Relaxed crystal structures

HfSiSe (P-3m1), relaxed in r2SCAN+rVV10:
{"group": "P-3m1", "cell": {"a": 3.844, "c": 9.713}, "sites": [["Hf", "2c", 0, 0, 0.1854], ["Si", "2d", "1/3", "2/3", 0.9888], ["Se", "2d", "1/3", "2/3", 0.3456]]}

TiSiS (P4/nmm), relaxed in r2SCAN+rVV10:
{"group": "P4/nmm", "origin": 2, "cell": {"a": 3.408, "c": 7.628}, "sites": [["Ti", "2c", 0.25, 0.25, 0.2696], ["Si", "2a", 0.75, 0.25, 0], ["S", "2c", 0.25, 0.25, 0.6214]]}
